Relaxed structures: Fm-3m NdSe(100) on Pnnm Ti2Se(010)

9 cells of NdSe(100) on 4 of Ti2Se(010), with [011] along [101]; the film is strained by +4.3% and −3.5% in the plane and +0.1% along its normal. The learned potential PET-MAD placed the film on the substrate, for up to three pairs of terminations. DFT then relaxed up to 6 Å on each side of the interface, with the rest of the substrate held and the rest of the film rigid, and the same atoms of each slab alone.

The interface (36 Nd, 84 Se and 96 Ti atoms), relaxed in r2SCAN+rVV10:
216
Lattice="3.4311 11.706 0 -13.7243 0 0 0 0 38.4" pbc="T T F"
Se -10.295 9.589 6.516
Se -6.864 9.589 6.516
Se -3.433 9.589 6.516
Se -0.002 9.589 6.516
Ti -10.295 0.247 7.43
Ti -6.864 0.247 7.43
Ti -3.433 0.247 7.43
Ti -0.002 0.247 7.43
Se -10.292 2.915 7.391
Se -6.861 2.915 7.391
Se -3.43 2.915 7.391
Se 0.001 2.915 7.391
Ti -12.011 4.913 7.59
Ti -8.58 4.913 7.59
Ti -5.149 4.913 7.59
Ti -1.718 4.913 7.59
Ti -10.295 7.254 7.636
Ti -6.864 7.254 7.636
Ti -3.433 7.254 7.636
Ti -0.002 7.254 7.636
Ti -8.578 9.982 8.426
Ti -5.146 9.982 8.426
Ti -1.715 9.982 8.426
Ti 1.716 9.982 8.426
Ti -12.008 1.712 8.999
Ti -8.577 1.712 8.999
Ti -5.145 1.712 8.999
Ti -1.714 1.712 8.999
Ti -10.293 4.497 9.722
Ti -6.862 4.497 9.722
Ti -3.431 4.497 9.722
Ti 0.001 4.497 9.722
Ti -8.577 6.836 9.727
Ti -5.146 6.836 9.727
Ti -1.715 6.836 9.727
Ti 1.717 6.836 9.727
Se -10.292 8.696 9.943
Se -6.861 8.696 9.943
Se -3.43 8.696 9.943
Se 0.001 8.696 9.943
Ti -10.295 11.366 10.255
Ti -6.864 11.366 10.255
Ti -3.433 11.366 10.255
Ti -0.002 11.366 10.255
Se -10.292 2.196 10.867
Se -6.861 2.196 10.867
Se -3.43 2.196 10.867
Se 0.001 2.196 10.867
Se -12.01 5.067 11.637
Se -8.579 5.067 11.637
Se -5.148 5.067 11.637
Se -1.717 5.067 11.637
Ti -8.578 9.481 11.641
Ti -5.147 9.481 11.641
Ti -1.716 9.481 11.641
Ti 1.715 9.481 11.641
Ti -10.293 6.928 12.102
Ti -6.862 6.928 12.102
Ti -3.431 6.928 12.102
Ti 0 6.928 12.102
Ti -12.009 1.075 12.441
Ti -8.578 1.075 12.441
Ti -5.147 1.075 12.441
Ti -1.716 1.075 12.441
Ti -10.293 3.646 12.918
Ti -6.862 3.646 12.918
Ti -3.431 3.646 12.918
Ti 0 3.646 12.918
Se -10.293 10.912 12.91
Se -6.862 10.912 12.91
Se -3.431 10.912 12.91
Se 0 10.912 12.91
Se -8.578 8.041 13.72
Se -5.147 8.041 13.72
Se -1.716 8.041 13.72
Se 1.716 8.041 13.72
Ti -12.009 5.505 14.318
Ti -8.578 5.505 14.318
Ti -5.147 5.505 14.318
Ti -1.715 5.505 14.318
Se -12.009 2.868 14.649
Se -8.578 2.868 14.649
Se -5.147 2.868 14.649
Se -1.715 2.868 14.649
Ti -10.293 1.004 14.786
Ti -6.862 1.004 14.786
Ti -3.431 1.004 14.786
Ti 0 1.004 14.786
Ti -8.578 10.363 14.818
Ti -5.147 10.363 14.818
Ti -1.716 10.363 14.818
Ti 1.716 10.363 14.818
Ti -10.305 7.547 15.581
Ti -6.862 7.552 15.581
Ti -3.414 7.557 15.573
Ti 0.002 7.554 15.584
Ti -3.441 4.133 16.179
Ti 0.014 4.147 16.157
Ti -10.291 4.16 16.151
Ti -6.857 4.153 16.17
Ti -8.604 1.298 16.949
Ti -12.054 1.298 17.002
Ti -5.116 1.333 16.987
Se -5.116 8.845 17.023
Ti -6.895 10.663 16.957
Ti -3.4 10.74 16.978
Ti -1.716 1.26 17.056
Se -8.591 8.817 17.132
Se -1.699 8.85 17.147
Se 1.694 8.857 17.076
Ti -10.312 10.709 17.119
Ti 0.009 10.766 17.113
Ti -5.147 6.193 17.397
Ti -1.726 6.203 17.446
Ti 1.747 6.214 17.424
Ti -8.571 6.184 17.455
Se -8.581 3.615 17.979
Se -1.703 3.601 17.986
Se -11.979 3.665 18.032
Se -5.148 3.628 18.06
Ti -10.388 8.119 18.819
Ti -6.724 8.156 18.818
Se -10.356 0.584 18.867
Se -6.908 0.765 18.948
Ti -3.504 8.216 18.887
Ti 0.091 8.189 18.916
Ti -5.128 10.515 19.085
Se 0.029 0.631 19.194
Se -3.451 0.85 19.213
Ti -1.754 10.572 19.244
Ti -3.351 4.908 19.343
Ti -0.108 4.881 19.393
Ti -8.57 10.339 19.433
Ti -6.932 4.766 19.503
Ti -10.121 4.8 19.58
Ti 1.611 10.488 19.624
Ti -8.809 2.136 20.009
Se -5.151 6.535 20.021
Ti -11.841 2.218 20.056
Se 1.726 6.466 20.07
Se -8.524 6.828 20.061
Se -1.724 6.788 20.097
Ti -5.46 2.433 20.278
Ti -1.29 2.565 20.267
Nd -1.402 9.176 22.064
Nd -10.831 8.079 22.2
Nd -5.46 10.581 22.206
Nd -13.246 0.275 22.331
Se -10.471 1.585 22.309
Nd -12.173 4.221 22.419
Se -6.242 0.284 22.473
Nd -3.539 1.399 22.507
Se -5.145 4.007 22.523
Nd -2.432 5.324 22.518
Nd -6.77 6.766 22.467
Se -8.2 9.441 22.538
Se 1.298 10.525 22.468
Nd -7.859 3.024 22.692
Se -1.012 2.781 22.777
Se -9.501 5.467 22.838
Se -4.035 8.009 22.801
Se 0.166 6.814 22.91
Se -5.54 10.662 25.406
Se -13.159 0.22 25.468
Nd -6.298 0.236 25.521
Nd -10.516 1.537 25.514
Se -3.646 1.518 25.536
Se -12.044 4.121 25.532
Nd -5.187 4.095 25.529
Se -2.524 5.426 25.547
Se -6.693 6.728 25.511
Se -10.868 8.054 25.465
Se -1.348 9.344 25.474
Nd 1.323 10.643 25.549
Se -7.857 2.816 25.62
Nd -0.977 2.806 25.629
Nd -8.189 9.355 25.568
Nd -9.381 5.423 25.684
Nd 0.172 6.734 25.705
Nd -4.024 8.065 25.668
Se -6.305 0.232 28.522
Se -10.498 1.533 28.522
Se -0.968 2.833 28.522
Se -5.161 4.134 28.522
Se -9.354 5.435 28.522
Se 0.176 6.735 28.522
Se -4.017 8.036 28.522
Se -8.211 9.337 28.522
Se 1.32 10.637 28.522
Nd -13.167 0.232 28.555
Nd -3.637 1.533 28.555
Nd -7.83 2.833 28.555
Nd -12.024 4.134 28.555
Nd -2.493 5.435 28.555
Nd -6.686 6.735 28.555
Nd -10.88 8.036 28.555
Nd -1.349 9.337 28.555
Nd -5.543 10.637 28.555
Nd -6.306 0.235 31.433
Nd -10.499 1.535 31.433
Nd -0.968 2.836 31.433
Nd -5.162 4.136 31.433
Nd -9.355 5.437 31.433
Nd 0.175 6.738 31.433
Nd -4.018 8.039 31.433
Nd -8.212 9.339 31.433
Nd 1.319 10.64 31.433
Se -13.168 0.235 31.741
Se -3.637 1.536 31.741
Se -7.83 2.836 31.741
Se -12.024 4.137 31.741
Se -2.493 5.438 31.741
Se -6.687 6.738 31.741
Se -10.88 8.039 31.741
Se -1.35 9.34 31.741
Se -5.543 10.64 31.741

The strained slab of Fm-3m NdSe(100) alone (36 Nd and 36 Se atoms), relaxed in r2SCAN+rVV10:
72
Lattice="3.4311 11.706 0 -13.7243 0 0 0 0 23.04" pbc="T T F"
Se -6.293 0.233 6.935
Se -10.487 1.534 6.935
Se -0.956 2.834 6.935
Se -5.15 4.135 6.935
Se -9.343 5.435 6.935
Se 0.187 6.736 6.934
Se -4.006 8.037 6.935
Se -8.199 9.337 6.935
Se 1.331 10.638 6.935
Nd -13.155 0.232 7.287
Nd -3.625 1.534 7.287
Nd -7.818 2.834 7.287
Nd -12.012 4.135 7.287
Nd -2.481 5.435 7.287
Nd -6.675 6.736 7.287
Nd -10.868 8.037 7.287
Nd -1.337 9.337 7.287
Nd -5.531 10.639 7.287
Nd -6.293 0.232 10.009
Nd -10.485 1.53 10.009
Nd -0.956 2.833 10.009
Nd -5.148 4.133 10.009
Nd -9.343 5.434 10.008
Nd 0.188 6.734 10.008
Nd -4.005 8.035 10.009
Nd -8.199 9.336 10.009
Nd 1.333 10.635 10.009
Se -13.155 0.232 10.123
Se -3.624 1.531 10.123
Se -7.818 2.833 10.124
Se -12.011 4.132 10.123
Se -2.48 5.434 10.124
Se -6.674 6.734 10.123
Se -10.867 8.035 10.124
Se -1.337 9.336 10.123
Se -5.53 10.635 10.124
Nd -13.154 0.229 13.05
Se -6.291 0.229 13.017
Se -10.485 1.529 13.017
Nd -3.623 1.529 13.05
Nd -7.816 2.83 13.05
Se -0.954 2.83 13.017
Nd -12.01 4.131 13.05
Se -5.147 4.13 13.017
Se -9.341 5.431 13.017
Nd -2.479 5.431 13.05
Nd -6.673 6.732 13.05
Se 0.19 6.732 13.017
Nd -10.866 8.033 13.05
Se -4.004 8.033 13.017
Se -8.197 9.333 13.017
Nd -1.335 9.333 13.05
Nd -5.529 10.634 13.05
Se 1.334 10.634 13.017
Nd -6.292 0.231 15.927
Nd -10.485 1.532 15.927
Nd -0.955 2.832 15.927
Nd -5.148 4.133 15.927
Nd -9.342 5.434 15.927
Nd 0.189 6.734 15.927
Nd -4.004 8.035 15.927
Nd -8.198 9.336 15.927
Nd 1.333 10.636 15.927
Se -13.154 0.231 16.235
Se -3.623 1.532 16.235
Se -7.817 2.833 16.235
Se -12.01 4.133 16.235
Se -2.48 5.434 16.235
Se -6.673 6.735 16.235
Se -10.867 8.035 16.235
Se -1.336 9.336 16.235
Se -5.529 10.637 16.235

The interface (36 Nd, 84 Se and 96 Ti atoms), relaxed in r2SCAN+rVV10:
216
Lattice="3.4311 11.706 0 -13.7243 0 0 0 0 38.4" pbc="T T F"
Se -12.009 5.044 6.603
Se -8.578 5.044 6.603
Se -5.147 5.044 6.603
Se -1.716 5.044 6.603
Ti -8.582 9.221 6.75
Ti -5.151 9.221 6.75
Ti -1.72 9.221 6.75
Ti 1.711 9.221 6.75
Ti -10.292 6.844 7.334
Ti -6.861 6.844 7.334
Ti -3.43 6.844 7.334
Ti 0.001 6.844 7.334
Ti -12.009 1.283 7.647
Ti -8.578 1.283 7.647
Ti -5.146 1.283 7.647
Ti -1.715 1.283 7.647
Se -10.295 11.002 7.667
Se -6.864 11.002 7.667
Se -3.433 11.002 7.667
Se -0.002 11.002 7.667
Ti -10.294 3.64 7.947
Ti -6.863 3.64 7.947
Ti -3.432 3.64 7.947
Ti -0.001 3.64 7.947
Se -8.576 8.017 8.819
Se -5.145 8.017 8.819
Se -1.714 8.017 8.819
Se 1.717 8.017 8.819
Ti -12.008 5.486 9.316
Ti -8.577 5.486 9.316
Ti -5.146 5.486 9.316
Ti -1.715 5.486 9.316
Se -12.008 2.876 9.696
Se -8.577 2.876 9.696
Se -5.146 2.876 9.696
Se -1.715 2.876 9.696
Ti -10.293 0.989 9.76
Ti -6.862 0.989 9.76
Ti -3.431 0.989 9.76
Ti 0 0.989 9.76
Ti -8.577 10.375 9.755
Ti -5.146 10.375 9.755
Ti -1.715 10.375 9.755
Ti 1.716 10.375 9.755
Ti -10.292 7.522 10.649
Ti -6.861 7.522 10.649
Ti -3.43 7.522 10.649
Ti 0.001 7.522 10.649
Ti -10.295 4.165 11.188
Ti -6.864 4.165 11.188
Ti -3.433 4.165 11.188
Ti -0.002 4.165 11.188
Ti -12.009 1.343 11.954
Ti -8.578 1.343 11.954
Ti -5.147 1.343 11.954
Ti -1.716 1.343 11.954
Ti -10.293 10.702 11.986
Ti -6.862 10.702 11.986
Ti -3.431 10.702 11.986
Ti 0 10.702 11.986
Se -8.578 8.838 12.122
Se -5.147 8.838 12.122
Se -1.716 8.838 12.122
Se 1.716 8.838 12.122
Ti -8.578 6.201 12.454
Ti -5.147 6.201 12.454
Ti -1.716 6.201 12.454
Ti 1.715 6.201 12.454
Se -12.009 3.665 13.052
Se -8.578 3.665 13.052
Se -5.147 3.665 13.052
Se -1.715 3.665 13.052
Se -10.293 0.794 13.862
Se -6.862 0.794 13.862
Se -3.431 0.794 13.862
Se 0 0.794 13.862
Ti -10.293 8.06 13.853
Ti -6.862 8.06 13.853
Ti -3.431 8.06 13.853
Ti 0 8.06 13.853
Ti -8.578 10.631 14.331
Ti -5.147 10.631 14.331
Ti -1.716 10.631 14.331
Ti 1.715 10.631 14.331
Ti -10.293 4.778 14.669
Ti -6.862 4.778 14.669
Ti -3.431 4.778 14.669
Ti 0 4.778 14.669
Ti -12.014 2.202 15.12
Ti -8.57 2.215 15.124
Ti -5.141 2.2 15.117
Ti -1.726 2.183 15.108
Se 1.704 6.649 15.143
Se -1.716 6.654 15.149
Se -8.579 6.641 15.164
Se -5.139 6.651 15.155
Se -10.341 9.504 15.93
Se -6.851 9.49 15.932
Se -3.409 9.519 15.967
Se -0.006 9.517 15.977
Ti -10.296 0.334 16.49
Ti -0.005 0.339 16.508
Ti -6.844 0.366 16.525
Ti -3.43 0.359 16.519
Se -10.294 3.039 16.821
Se -3.433 3.023 16.821
Se -0.019 3.012 16.791
Se -6.848 3.068 16.819
Ti -12.024 4.876 17.02
Ti -1.741 4.874 17.005
Ti -8.578 4.92 17.122
Ti -5.128 4.919 17.07
Ti -10.317 7.186 17.088
Ti -6.845 7.183 17.133
Ti -3.398 7.2 17.136
Ti -0.036 7.19 17.115
Ti -8.627 9.925 17.742
Ti -5.137 10.01 17.812
Ti 1.7 10.095 17.835
Ti -1.704 10.088 17.855
Ti -8.564 1.748 18.278
Ti -5.125 1.741 18.346
Ti -1.691 1.659 18.332
Ti -12.032 1.762 18.317
Ti -0.06 4.58 19.007
Ti -10.439 4.42 19.209
Ti -3.422 4.685 19.175
Ti -7.022 11.441 19.181
Ti -6.719 4.758 19.31
Ti 1.616 6.719 19.333
Ti -8.698 6.755 19.281
Ti -5.072 6.971 19.325
Se -10.364 8.769 19.354
Se 0.017 8.814 19.419
Ti -1.682 6.848 19.535
Se -6.963 8.799 19.461
Se -3.393 8.938 19.488
Ti -3.425 11.6 19.545
Ti -10.082 11.374 19.647
Ti -0.059 11.456 19.77
Se -3.378 2.291 20.086
Se -6.891 2.395 20.133
Se -10.25 2.027 20.153
Se -0.002 2.259 20.158
Se -10.489 6.023 21.461
Nd 1.643 8.869 21.889
Nd 0.373 4.78 22.031
Nd -7.754 7.313 22.221
Nd -2.532 9.851 22.233
Nd -8.998 3.468 22.323
Nd -3.776 5.959 22.293
Nd -4.993 2.085 22.405
Nd -6.861 11.443 22.381
Se -1.074 7.322 22.512
Se -9.457 10.083 22.473
Se 0.027 11.262 22.55
Nd -0.8 0.952 22.588
Se -5.218 8.659 22.63
Se -7.564 0.652 22.712
Se -6.404 4.735 22.728
Se -2.252 3.519 22.848
Se -11.801 2.292 22.902
Se 1.584 8.633 25.306
Se -9.095 3.471 25.437
Se 0.448 4.789 25.418
Se -7.985 7.363 25.371
Se -2.625 9.943 25.438
Se -6.839 11.256 25.445
Se -0.728 0.848 25.547
Se -4.909 2.146 25.476
Se -3.758 6.071 25.473
Nd -9.501 9.968 25.542
Nd -7.597 0.824 25.621
Nd -6.427 4.787 25.63
Nd -10.625 6.066 25.634
Nd -1.091 7.358 25.573
Nd -5.309 8.647 25.588
Nd 0.047 11.218 25.574
Nd -11.779 2.172 25.694
Nd -2.215 3.482 25.67
Se -7.571 0.856 28.493
Nd -0.709 0.856 28.526
Se -11.764 2.157 28.493
Nd -4.903 2.157 28.526
Nd -9.096 3.457 28.526
Se -2.234 3.457 28.493
Se -6.427 4.758 28.493
Nd 0.434 4.758 28.526
Se -10.621 6.059 28.493
Nd -3.759 6.059 28.526
Nd -7.953 7.359 28.526
Se -1.09 7.359 28.493
Se -5.284 8.66 28.493
Nd 1.578 8.66 28.526
Se -9.477 9.961 28.493
Nd -2.615 9.961 28.526
Nd -6.809 11.261 28.526
Se 0.054 11.261 28.493
Nd -7.572 0.858 31.403
Nd -11.765 2.159 31.403
Nd -2.235 3.46 31.403
Nd -6.428 4.76 31.403
Nd -10.622 6.061 31.403
Nd -1.091 7.362 31.403
Nd -5.284 8.662 31.403
Nd -9.478 9.963 31.403
Nd 0.053 11.264 31.403
Se -0.71 0.859 31.711
Se -4.903 2.159 31.711
Se -9.097 3.46 31.711
Se 0.434 4.761 31.711
Se -3.759 6.062 31.711
Se -7.953 7.362 31.711
Se 1.578 8.663 31.711
Se -2.616 9.964 31.711
Se -6.809 11.264 31.711

The interface (36 Nd, 84 Se and 96 Ti atoms), relaxed in r2SCAN+rVV10:
216
Lattice="3.4311 11.706 0 -13.7243 0 0 0 0 40.32" pbc="T T F"
Se -12.01 4.937 6.503
Se -8.579 4.937 6.503
Se -5.147 4.937 6.503
Se -1.716 4.937 6.503
Ti -10.294 6.558 7.466
Ti -6.863 6.558 7.466
Ti -3.432 6.558 7.466
Ti -0.001 6.558 7.466
Ti -10.295 3.747 7.943
Ti -6.864 3.747 7.943
Ti -3.433 3.747 7.943
Ti -0.002 3.747 7.943
Se -8.579 8.165 8.45
Se -5.148 8.165 8.45
Se -1.717 8.165 8.45
Se 1.714 8.165 8.45
Ti -12.007 5.51 9.253
Ti -8.576 5.51 9.253
Ti -5.145 5.51 9.253
Ti -1.714 5.51 9.253
Se -12.011 2.787 9.542
Se -8.58 2.787 9.542
Se -5.149 2.787 9.542
Se -1.718 2.787 9.542
Ti -10.297 0.873 9.683
Ti -6.866 0.873 9.683
Ti -3.435 0.873 9.683
Ti -0.004 0.873 9.683
Ti -8.579 10.341 9.775
Ti -5.148 10.341 9.775
Ti -1.717 10.341 9.775
Ti 1.714 10.341 9.775
Ti -10.293 7.574 10.422
Ti -6.862 7.574 10.422
Ti -3.431 7.574 10.422
Ti 0 7.574 10.422
Ti -10.295 4.16 11.052
Ti -6.864 4.16 11.052
Ti -3.433 4.16 11.052
Ti -0.002 4.16 11.052
Ti -12.009 1.325 11.833
Ti -8.578 1.325 11.833
Ti -5.147 1.325 11.833
Ti -1.716 1.325 11.833
Ti -10.292 10.696 11.834
Ti -6.861 10.696 11.834
Ti -3.429 10.696 11.834
Ti 0.002 10.696 11.834
Se -8.577 8.825 11.982
Se -5.146 8.825 11.982
Se -1.714 8.825 11.982
Se 1.717 8.825 11.982
Ti -8.58 6.204 12.323
Ti -5.149 6.204 12.323
Ti -1.718 6.204 12.323
Ti 1.713 6.204 12.323
Se -12.009 3.665 12.899
Se -8.578 3.665 12.899
Se -5.147 3.665 12.899
Se -1.715 3.665 12.899
Se -10.293 0.794 13.709
Se -6.862 0.794 13.709
Se -3.431 0.794 13.709
Se 0 0.794 13.709
Ti -10.293 8.06 13.7
Ti -6.862 8.06 13.7
Ti -3.431 8.06 13.7
Ti 0 8.06 13.7
Ti -8.578 10.631 14.178
Ti -5.147 10.631 14.178
Ti -1.716 10.631 14.178
Ti 1.715 10.631 14.178
Ti -10.293 4.778 14.517
Ti -6.862 4.778 14.517
Ti -3.431 4.778 14.517
Ti 0 4.778 14.517
Ti -12.009 2.207 14.995
Ti -8.578 2.207 14.995
Ti -5.147 2.207 14.995
Ti -1.715 2.207 14.995
Se -8.578 6.647 14.986
Se -5.147 6.647 14.986
Se -1.716 6.647 14.986
Se 1.716 6.647 14.986
Se -10.293 9.518 15.796
Se -6.862 9.518 15.796
Se -3.431 9.518 15.796
Se 0 9.518 15.796
Ti -6.857 0.346 16.395
Ti -10.301 0.358 16.389
Ti -3.425 0.359 16.392
Ti -0.001 0.353 16.401
Se -10.298 2.99 16.727
Se -6.862 2.981 16.731
Se -3.428 2.995 16.724
Se -0.003 2.984 16.745
Ti -12.021 4.863 16.907
Ti -8.57 4.862 16.898
Ti -5.157 4.859 16.894
Ti -1.706 4.867 16.914
Ti -10.296 7.183 16.917
Ti -6.865 7.194 16.937
Ti -3.434 7.176 16.906
Ti 0.004 7.199 16.928
Ti -8.581 10.048 17.609
Ti -5.156 10.033 17.6
Ti -1.714 10.039 17.607
Ti 1.713 10.056 17.613
Ti -12.023 1.742 18.32
Ti -8.581 1.719 18.291
Ti -5.137 1.735 18.299
Ti -1.711 1.755 18.329
Ti -10.294 4.583 18.941
Ti -3.443 4.572 18.936
Ti -6.866 4.545 18.974
Ti 0.01 4.502 19.02
Se -3.438 8.693 19.008
Se -10.294 8.709 19.063
Se -6.883 8.743 19.142
Se 0.002 8.738 19.132
Ti -8.571 6.778 19.17
Ti -5.166 6.788 19.221
Ti -1.705 6.776 19.17
Ti 1.702 6.78 19.158
Ti -3.42 11.382 19.427
Ti -10.307 11.438 19.483
Ti -6.885 11.385 19.465
Ti 0.011 11.416 19.492
Se -10.265 2.414 20.22
Se -3.453 2.421 20.239
Se -6.861 2.311 20.262
Se -0.005 2.285 20.374
Ti -5.029 9.444 20.757
Ti -1.859 9.399 20.774
Ti -8.726 9.587 20.798
Ti 1.829 9.586 20.758
Ti -8.687 0.74 21.255
Ti -11.716 0.799 21.412
Ti -5.056 0.807 21.351
Ti -2.019 0.834 21.506
Se -0.075 10.541 22.074
Se -3.431 10.904 22.063
Se -6.821 10.528 22.161
Se -10.296 11.104 22.152
Nd 0.172 1.57 24.346
Nd -7.101 8.269 24.304
Nd -4.064 2.918 24.429
Se -10.944 2.979 24.361
Se -1.381 4.253 24.382
Se -5.608 5.574 24.4
Se -9.767 6.901 24.435
Nd -2.938 6.876 24.381
Nd 2.372 9.507 24.414
Nd -9.461 0.336 24.534
Se -6.782 1.731 24.478
Nd 1.29 5.579 24.531
Nd -1.736 10.768 24.488
Nd -8.296 4.297 24.581
Se -0.258 8.107 24.558
Se -2.495 0.433 24.721
Se -4.432 9.412 24.74
Se -8.667 10.712 24.872
Se 0.139 1.69 27.424
Se -4.066 2.987 27.414
Se -2.936 6.859 27.393
Se -7.133 8.169 27.401
Se 2.392 9.465 27.45
Se -9.399 0.387 27.504
Nd -6.735 1.712 27.488
Nd -10.931 3.006 27.457
Se -8.264 4.283 27.476
Nd -1.398 4.277 27.479
Nd -5.606 5.566 27.484
Se 1.254 5.581 27.452
Nd -9.796 6.849 27.491
Nd -0.281 8.156 27.528
Se -1.783 10.792 27.48
Nd -2.523 0.408 27.604
Nd -4.46 9.454 27.61
Nd -8.653 10.792 27.657
Se -2.549 0.375 30.448
Se -6.742 1.675 30.448
Se -10.936 2.976 30.448
Se -1.405 4.277 30.448
Se -5.599 5.577 30.448
Se -9.792 6.878 30.448
Se -0.262 8.179 30.448
Se -4.455 9.479 30.448
Se -8.649 10.78 30.448
Nd -9.412 0.375 30.481
Nd 0.119 1.675 30.481
Nd -4.074 2.976 30.481
Nd -8.268 4.277 30.481
Nd 1.263 5.577 30.481
Nd -2.931 6.878 30.481
Nd -7.124 8.179 30.481
Nd 2.406 9.479 30.481
Nd -1.787 10.78 30.481
Nd -2.55 0.377 33.358
Nd -6.743 1.678 33.358
Nd -10.937 2.978 33.358
Nd -1.406 4.279 33.358
Nd -5.6 5.58 33.358
Nd -9.793 6.88 33.358
Nd -0.262 8.181 33.358
Nd -4.456 9.482 33.358
Nd -8.649 10.782 33.358
Se -9.412 0.377 33.666
Se 0.119 1.678 33.666
Se -4.075 2.979 33.666
Se -8.268 4.279 33.666
Se 1.262 5.58 33.666
Se -2.931 6.881 33.666
Se -7.125 8.181 33.666
Se 2.406 9.482 33.666
Se -1.787 10.783 33.666
